Relaxed structures from a DFT study of trimethyl(pyrrolidino)silane adsorbed on 4H-SiC(0001), with one OH on each top Si atom

They can include metastable forms and reference structures, such as a clean host or a free molecule. Learned potentials proposed many of the starting structures, and made any amorphous part.

A slab (C55H41NO12Si49), relaxed in r2SCAN+rVV10 with the first 36 atoms held:
158
Lattice="10.6518 0 0 -5.3259 9.2248 0 0 0 35" pbc="T T F"
H 0 0 5
H 5.326 0 5
H 2.663 1.538 5
H 7.989 1.538 5
H 0 3.075 5
H 5.326 3.075 5
H -2.663 4.613 5
H 2.663 4.613 5
H 0 6.15 5
H 5.326 6.15 5
H -2.663 7.688 5
H 2.663 7.688 5
C 0 0 6.098
C 5.326 0 6.098
C 2.663 1.537 6.098
C 7.989 1.537 6.098
C 0 3.075 6.098
C 5.326 3.075 6.098
C -2.663 4.612 6.098
C 2.663 4.612 6.098
C 0 6.15 6.098
C 5.326 6.15 6.098
C -2.663 7.687 6.098
C 2.663 7.687 6.098
Si 3.551 0 6.729
Si 8.877 0 6.729
Si 0.888 1.537 6.729
Si 6.213 1.537 6.729
Si -1.775 3.075 6.729
Si 3.551 3.075 6.729
Si 0.888 4.612 6.729
Si 6.213 4.612 6.729
Si -1.775 6.15 6.729
Si 3.551 6.15 6.729
Si -4.438 7.687 6.729
Si 0.888 7.687 6.729
C 3.551 0.001 8.616
C 8.877 0.001 8.617
C 0.887 1.536 8.617
C 6.215 1.536 8.617
C -1.775 3.076 8.617
C 3.551 3.076 8.616
C 0.887 4.61 8.617
C 6.214 4.611 8.617
C -1.775 6.151 8.617
C 3.551 6.151 8.616
C -4.439 7.687 8.617
C 0.888 7.685 8.617
Si -0.001 0 9.249
Si 2.663 1.539 9.245
Si 7.99 1.539 9.248
Si -0.001 3.072 9.248
Si 5.327 3.073 9.245
Si -2.662 4.614 9.247
Si 2.663 4.614 9.245
Si 0 6.147 9.247
Si 5.326 6.149 9.245
Si -2.663 7.689 9.245
Si 2.663 7.688 9.245
Si 0 9.222 9.245
C 2.663 1.541 11.126
C 7.991 1.542 11.133
C 0 3.07 11.133
C 5.327 3.07 11.127
C -2.662 4.616 11.131
C 2.663 4.617 11.127
C -0.001 6.144 11.131
C 5.326 6.146 11.127
C -2.663 7.692 11.128
C 2.663 7.691 11.128
C 0 9.219 11.127
C 5.325 9.223 11.134
Si 1.776 0.007 11.764
Si 7.101 0.005 11.763
Si 4.439 1.53 11.759
Si 9.765 1.534 11.778
Si 1.776 3.08 11.763
Si 7.101 3.08 11.764
Si -0.886 4.604 11.77
Si 4.439 4.606 11.759
Si -3.551 6.157 11.761
Si 1.775 6.156 11.763
Si -0.888 7.681 11.763
Si 4.438 7.681 11.763
C 4.445 1.519 13.65
C 1.781 3.091 13.648
C 4.444 4.596 13.648
C 1.781 0.019 13.655
C 7.105 0.014 13.65
C 9.769 1.526 13.68
C 7.105 3.091 13.655
C -0.882 4.596 13.666
C -3.546 6.169 13.651
C 1.78 6.166 13.655
C -0.883 7.671 13.656
C 4.443 7.67 13.654
Si 2.677 1.561 14.257
Si 7.994 1.554 14.276
Si 0.016 3.063 14.296
Si 5.335 3.056 14.257
Si -2.654 4.632 14.257
Si 2.676 4.631 14.257
Si 0.013 6.133 14.266
Si 5.338 6.13 14.259
Si -2.652 7.708 14.261
Si 2.674 7.707 14.262
Si -5.314 9.204 14.267
Si 0.012 9.206 14.261
O 8.03 1.597 15.92
O 2.766 1.66 15.909
O 0.248 3.03 15.913
O 5.415 2.981 15.908
O -2.568 4.722 15.906
O 2.795 4.731 15.907
O 5.442 6.041 15.911
O 0.124 6.074 15.918
O -2.555 7.788 15.913
O 2.775 7.786 15.913
O -5.203 9.089 15.913
O 0.105 9.135 15.912
H 7.214 1.948 16.308
H 1.983 2.117 16.265
H 4.614 2.6 16.302
H 2.002 5.127 16.303
H 7.277 5.106 16.288
H -0.68 5.743 16.345
H 4.646 5.65 16.308
H -3.358 8.165 16.31
H 1.989 8.191 16.313
H 4.65 8.707 16.311
H -0.691 8.753 16.316
H -0.393 3.12 16.661
H 1.168 0.965 17.946
H 9.438 1.237 17.865
H 6.949 3.517 17.876
H -2.053 6.138 17.947
H 1.391 3.715 17.98
N -0.577 3.149 18.559
C -0.713 1.67 18.733
C 0.71 1.15 18.919
C 7.161 3.426 18.942
C 0.825 3.518 18.897
C -1.647 5.903 18.932
H -0.609 6.244 18.953
H 7.06 2.374 19.217
Si -1.808 4.096 19.381
H 0.737 0.217 19.483
H 6.387 3.979 19.482
H 0.865 4.429 19.502
H 9.339 1.431 19.622
C 1.407 2.31 19.625
H 2.495 2.267 19.561
H -2.196 6.507 19.659
H 1.125 2.335 20.682
C -1.569 3.946 21.239
H -1.624 2.908 21.576
H -0.605 4.349 21.559
H -2.345 4.502 21.772

A slab (C55H41NO12Si49), relaxed in r2SCAN+rVV10 with the first 36 atoms held:
158
Lattice="10.6518 0 0 -5.3259 9.2248 0 0 0 35" pbc="T T F"
H 0 0 5
H 5.326 0 5
H 2.663 1.538 5
H 7.989 1.538 5
H 0 3.075 5
H 5.326 3.075 5
H -2.663 4.613 5
H 2.663 4.613 5
H 0 6.15 5
H 5.326 6.15 5
H -2.663 7.688 5
H 2.663 7.688 5
C 0 0 6.098
C 5.326 0 6.098
C 2.663 1.537 6.098
C 7.989 1.537 6.098
C 0 3.075 6.098
C 5.326 3.075 6.098
C -2.663 4.612 6.098
C 2.663 4.612 6.098
C 0 6.15 6.098
C 5.326 6.15 6.098
C -2.663 7.687 6.098
C 2.663 7.687 6.098
Si 3.551 0 6.729
Si 8.877 0 6.729
Si 0.888 1.537 6.729
Si 6.213 1.537 6.729
Si -1.775 3.075 6.729
Si 3.551 3.075 6.729
Si 0.888 4.612 6.729
Si 6.213 4.612 6.729
Si -1.775 6.15 6.729
Si 3.551 6.15 6.729
Si -4.438 7.687 6.729
Si 0.888 7.687 6.729
C 3.551 0.002 8.617
C 8.877 0 8.617
C 0.888 1.536 8.617
C 6.214 1.536 8.616
C -1.774 3.076 8.617
C 3.551 3.076 8.617
C 0.888 4.611 8.617
C 6.214 4.611 8.616
C -1.774 6.151 8.617
C 3.551 6.151 8.617
C -4.438 7.686 8.616
C 0.888 7.686 8.617
Si 2.663 1.54 9.247
Si 7.99 1.539 9.245
Si 0.002 3.073 9.247
Si 5.326 3.073 9.245
Si -2.662 4.614 9.244
Si 2.663 4.614 9.248
Si 0.001 6.148 9.247
Si 5.326 6.148 9.245
Si -2.663 7.689 9.244
Si 2.663 7.688 9.248
Si 0.001 9.224 9.245
Si 5.326 9.223 9.246
C 2.662 1.544 11.132
C 7.99 1.541 11.128
C 0.003 3.07 11.132
C 5.327 3.07 11.127
C -2.662 4.616 11.126
C 2.663 4.617 11.131
C 0.002 6.145 11.132
C 5.327 6.145 11.128
C -2.663 7.693 11.126
C 2.663 7.69 11.133
C 0.001 9.221 11.127
C 5.326 9.22 11.129
Si 1.776 0.007 11.763
Si 7.102 0.006 11.764
Si 4.438 1.531 11.763
Si 9.765 1.53 11.763
Si 1.778 3.085 11.773
Si 7.102 3.081 11.761
Si -0.888 4.604 11.763
Si 4.439 4.605 11.763
Si -3.549 6.157 11.759
Si 1.777 6.153 11.772
Si -0.888 7.683 11.76
Si 4.439 7.68 11.765
C 4.444 4.594 13.649
C -3.541 6.167 13.649
C -0.884 7.674 13.646
C 1.78 0.017 13.655
C 7.107 0.017 13.657
C 4.443 1.52 13.654
C 9.77 1.519 13.654
C 1.784 3.098 13.671
C 7.108 3.091 13.652
C -0.883 4.593 13.653
C 1.78 6.165 13.671
C 4.444 7.669 13.658
Si 2.676 1.556 14.267
Si 8.002 1.557 14.263
Si 0.012 3.055 14.266
Si 5.339 3.054 14.257
Si -2.651 4.631 14.26
Si 2.681 4.638 14.297
Si 0.005 6.132 14.259
Si 5.343 6.126 14.254
Si -2.65 7.707 14.26
Si 2.675 7.707 14.269
Si -5.314 9.205 14.263
Si 0.011 9.204 14.262
O 2.776 1.618 15.918
O 8.106 1.635 15.913
O 0.103 2.959 15.914
O 5.45 2.96 15.906
O -2.56 4.71 15.912
O 2.89 4.691 15.929
O 5.443 6.024 15.903
O 0.051 6.076 15.901
O -2.555 7.779 15.911
O 2.779 7.785 15.916
O -5.206 9.133 15.913
O 0.107 9.125 15.913
H 1.967 1.969 16.322
H 7.308 2.008 16.32
H -0.695 2.574 16.309
H 4.654 2.583 16.314
H 7.287 5.081 16.309
H 4.649 5.591 16.267
H -0.772 5.732 16.283
H 1.979 8.143 16.331
H -3.35 8.162 16.314
H -0.694 8.749 16.313
H 4.638 8.8 16.335
H 2.283 5.111 16.572
H -0.574 4.442 17.911
H 0.676 7.005 17.937
H 4.636 7.233 17.863
H 4.837 4.193 18.009
H 1.593 3.459 18.104
N 1.969 5.482 18.66
C 1.324 4.164 18.894
C -0.175 4.447 18.926
C 0.959 6.549 18.889
C 4.287 7.315 18.892
H 3.593 8.157 18.95
C 4.608 4.264 19.074
H -1.182 6.364 19.323
H 4.15 3.319 19.379
H -0.724 3.702 19.504
Si 3.506 5.719 19.464
C -0.241 5.849 19.527
H 1.352 7.342 19.534
H 5.149 7.553 19.521
H 5.557 4.354 19.61
H 1.638 3.722 19.852
H -0.111 5.795 20.613
C 3.253 5.81 21.323
H 2.611 6.649 21.603
H 2.799 4.898 21.719
H 4.208 5.947 21.838

A slab (C55H41NO12Si49), relaxed in r2SCAN+rVV10 with the first 36 atoms held:
158
Lattice="10.6518 0 0 -5.3259 9.2248 0 0 0 35" pbc="T T F"
H 0 0 5
H 5.326 0 5
H 2.663 1.538 5
H 7.989 1.538 5
H 0 3.075 5
H 5.326 3.075 5
H -2.663 4.613 5
H 2.663 4.613 5
H 0 6.15 5
H 5.326 6.15 5
H -2.663 7.688 5
H 2.663 7.688 5
C 0 0 6.098
C 5.326 0 6.098
C 2.663 1.537 6.098
C 7.989 1.537 6.098
C 0 3.075 6.098
C 5.326 3.075 6.098
C -2.663 4.612 6.098
C 2.663 4.612 6.098
C 0 6.15 6.098
C 5.326 6.15 6.098
C -2.663 7.687 6.098
C 2.663 7.687 6.098
Si 3.551 0 6.729
Si 8.877 0 6.729
Si 0.888 1.537 6.729
Si 6.213 1.537 6.729
Si -1.775 3.075 6.729
Si 3.551 3.075 6.729
Si 0.888 4.612 6.729
Si 6.213 4.612 6.729
Si -1.775 6.15 6.729
Si 3.551 6.15 6.729
Si -4.438 7.687 6.729
Si 0.888 7.687 6.729
C 3.551 0.001 8.617
C 8.877 0.001 8.617
C 0.889 1.536 8.617
C 6.214 1.536 8.617
C -1.775 3.076 8.616
C 3.551 3.076 8.617
C 0.888 4.612 8.617
C 6.214 4.61 8.617
C -1.775 6.151 8.617
C 3.551 6.151 8.616
C -4.437 7.686 8.617
C 0.888 7.686 8.617
Si 2.664 1.539 9.247
Si 7.989 1.539 9.245
Si 0.001 3.073 9.246
Si 5.326 3.072 9.247
Si -2.662 4.614 9.245
Si 2.663 4.614 9.246
Si 0 6.149 9.248
Si 5.326 6.148 9.245
Si -2.662 7.689 9.247
Si 2.663 7.689 9.246
Si -5.325 9.223 9.245
Si 0 9.223 9.247
C 2.665 1.542 11.131
C 7.99 1.542 11.128
C 0.001 3.071 11.129
C 5.325 3.069 11.13
C -2.662 4.616 11.127
C 2.663 4.618 11.129
C 0 6.146 11.132
C 5.327 6.145 11.127
C -2.661 7.692 11.132
C 2.664 7.691 11.128
C 0.001 9.22 11.131
C 5.327 9.22 11.128
Si 1.776 0.008 11.764
Si 7.102 0.006 11.764
Si 4.44 1.528 11.77
Si 9.765 1.531 11.762
Si 1.776 3.082 11.764
Si 7.101 3.081 11.761
Si -0.887 4.606 11.764
Si 4.438 4.606 11.762
Si -3.55 6.155 11.761
Si 1.776 6.157 11.765
Si -0.886 7.683 11.771
Si 4.44 7.681 11.761
C -3.545 6.165 13.65
C 1.781 0.02 13.656
C 7.108 0.017 13.652
C 4.447 1.516 13.665
C 9.771 1.521 13.653
C 1.782 3.093 13.655
C 7.106 3.092 13.652
C -0.882 4.595 13.655
C 4.443 4.596 13.654
C 1.781 6.168 13.658
C -0.882 7.672 13.668
C 4.447 7.67 13.652
Si 2.677 1.559 14.266
Si 8.002 1.557 14.257
Si 0.013 3.055 14.264
Si 5.339 3.057 14.262
Si -2.652 4.631 14.26
Si 2.675 4.633 14.264
Si 0.011 6.129 14.266
Si 5.34 6.13 14.261
Si -2.655 7.706 14.264
Si 2.679 7.71 14.26
Si -5.314 9.206 14.262
Si 0.016 9.201 14.29
O 2.784 1.654 15.915
O 8.109 1.652 15.906
O 0.12 2.975 15.913
O 5.434 2.997 15.914
O -2.555 4.698 15.91
O 2.777 4.713 15.914
O 0.116 6.041 15.914
O 5.436 6.056 15.912
O -2.59 7.771 15.906
O 2.779 7.802 15.911
O -5.221 9.129 15.912
O 0.215 9.144 15.921
H 1.991 2.038 16.322
H 7.313 2.038 16.307
H -0.677 2.604 16.322
H 4.618 2.653 16.312
H 7.289 5.041 16.323
H 1.975 5.081 16.318
H -0.687 5.688 16.329
H 4.638 5.681 16.316
H -3.404 8.12 16.3
H 1.986 8.226 16.283
H 4.632 8.751 16.313
H -0.466 8.832 16.549
H -2.565 6.476 17.893
H 0.95 7.224 17.93
H 1.892 0.361 17.975
H 7.367 0.523 18.012
H 5.14 1.397 18.126
N -0.476 8.593 18.72
C 5.422 0.721 18.938
C 0.608 7.598 18.902
C 2.11 0.36 19.044
C 6.935 0.516 19.015
C -2.591 6.562 18.98
H 2.49 1.352 19.303
H -3.62 6.398 19.31
H -1.982 5.759 19.402
H 0.26 6.728 19.468
H 2.707 7.886 19.46
Si -1.997 8.25 19.509
H 1.169 0.22 19.581
H 7.43 1.293 19.599
C 1.729 8.344 19.617
H 5.058 1.166 19.876
H 1.533 8.379 20.694
C -1.784 8.248 21.375
H -1.05 7.502 21.69
H -1.453 9.219 21.753
H -2.726 8.008 21.875

A slab (C55H41NO12Si49), relaxed in r2SCAN+rVV10 with the first 36 atoms held:
158
Lattice="10.6518 0 0 -5.3259 9.2248 0 0 0 35" pbc="T T F"
H 0 0 5
H 5.326 0 5
H 2.663 1.538 5
H 7.989 1.538 5
H 0 3.075 5
H 5.326 3.075 5
H -2.663 4.613 5
H 2.663 4.613 5
H 0 6.15 5
H 5.326 6.15 5
H -2.663 7.688 5
H 2.663 7.688 5
C 0 0 6.098
C 5.326 0 6.098
C 2.663 1.537 6.098
C 7.989 1.537 6.098
C 0 3.075 6.098
C 5.326 3.075 6.098
C -2.663 4.612 6.098
C 2.663 4.612 6.098
C 0 6.15 6.098
C 5.326 6.15 6.098
C -2.663 7.687 6.098
C 2.663 7.687 6.098
Si 3.551 0 6.729
Si 8.877 0 6.729
Si 0.888 1.537 6.729
Si 6.213 1.537 6.729
Si -1.775 3.075 6.729
Si 3.551 3.075 6.729
Si 0.888 4.612 6.729
Si 6.213 4.612 6.729
Si -1.775 6.15 6.729
Si 3.551 6.15 6.729
Si -4.438 7.687 6.729
Si 0.888 7.687 6.729
C 3.552 0.001 8.617
C 8.877 0.001 8.617
C 0.888 1.536 8.617
C 6.214 1.536 8.617
C -1.775 3.076 8.617
C 3.551 3.076 8.617
C 0.888 4.611 8.617
C 6.214 4.611 8.617
C -1.775 6.151 8.617
C 3.551 6.152 8.617
C -4.438 7.686 8.616
C 0.888 7.686 8.617
Si 2.664 1.539 9.245
Si 7.989 1.539 9.247
Si 0 3.073 9.246
Si 5.327 3.073 9.246
Si -2.663 4.614 9.246
Si 2.663 4.614 9.245
Si 0.001 6.148 9.246
Si 5.326 6.148 9.245
Si -2.663 7.689 9.245
Si 2.663 7.689 9.247
Si -5.326 9.223 9.246
Si 0.001 9.223 9.247
C 2.664 1.542 11.127
C 7.99 1.542 11.131
C 0.001 3.069 11.129
C 5.327 3.07 11.13
C -2.662 4.616 11.13
C 2.663 4.617 11.128
C 0.001 6.144 11.129
C 5.327 6.146 11.128
C -2.662 7.692 11.128
C 2.663 7.693 11.131
C 0.002 9.219 11.13
C 5.326 9.22 11.129
Si 1.776 0.007 11.762
Si 7.103 0.008 11.769
Si 4.439 1.53 11.762
Si 9.764 1.53 11.767
Si 1.777 3.081 11.762
Si 7.103 3.08 11.767
Si -0.886 4.605 11.764
Si 4.438 4.607 11.761
Si -3.55 6.156 11.763
Si 1.776 6.157 11.764
Si -0.887 7.679 11.762
Si 4.439 7.681 11.764
C 1.782 0.017 13.653
C 7.108 0.021 13.665
C 4.444 1.517 13.652
C 9.768 1.518 13.658
C 1.783 3.092 13.654
C 7.106 3.093 13.661
C -0.88 4.593 13.656
C 4.443 4.596 13.65
C -3.545 6.167 13.654
C 1.782 6.168 13.657
C -0.882 7.667 13.653
C 4.444 7.669 13.655
Si 2.676 1.556 14.263
Si 7.999 1.564 14.286
Si 0.015 3.051 14.262
Si 5.334 3.055 14.26
Si -2.649 4.633 14.262
Si 2.676 4.632 14.263
Si 0.013 6.128 14.264
Si 5.338 6.128 14.262
Si -2.65 7.707 14.262
Si 2.676 7.708 14.268
Si -5.312 9.203 14.262
Si 0.011 9.202 14.261
O 2.774 1.632 15.914
O 8.152 1.638 15.925
O 0.123 2.96 15.911
O 5.406 2.984 15.902
O -2.537 4.72 15.908
O 2.774 4.707 15.914
O 0.118 6.051 15.914
O 5.434 6.051 15.913
O -2.548 7.783 15.912
O 2.784 7.779 15.917
O -5.198 9.109 15.911
O 0.101 9.106 15.909
H 1.976 2.013 16.315
H -0.664 2.547 16.305
H 4.617 2.578 16.294
H 1.978 5.085 16.32
H 7.325 5.102 16.322
H -0.68 5.686 16.327
H 4.639 5.668 16.316
H -3.342 8.168 16.316
H 1.992 8.156 16.333
H -0.693 8.707 16.301
H 4.678 8.693 16.318
H 7.441 2.014 16.477
H 9.272 0.741 17.924
H 6.244 4.409 17.947
H 5.421 1.1 17.991
H -1.26 3.966 17.977
H 4.089 3.496 18.198
N 6.814 2.513 18.749
C 6.131 3.825 18.863
C 9.157 0.759 19.008
C 5.806 1.456 18.954
C 4.652 3.515 19.136
C -1.258 3.828 19.06
H 3.245 9.108 19.298
H -0.223 3.7 19.386
H 6.238 0.591 19.467
H 10.146 0.654 19.461
Si 8.353 2.355 19.549
H -1.632 4.751 19.511
H 3.739 1.589 19.681
H 6.55 4.419 19.686
C 4.69 2.119 19.755
H 4.187 4.263 19.779
H 4.972 2.18 20.81
C 8.16 2.327 21.417
H 7.559 1.474 21.743
H 7.674 3.234 21.786
H 9.131 2.252 21.915
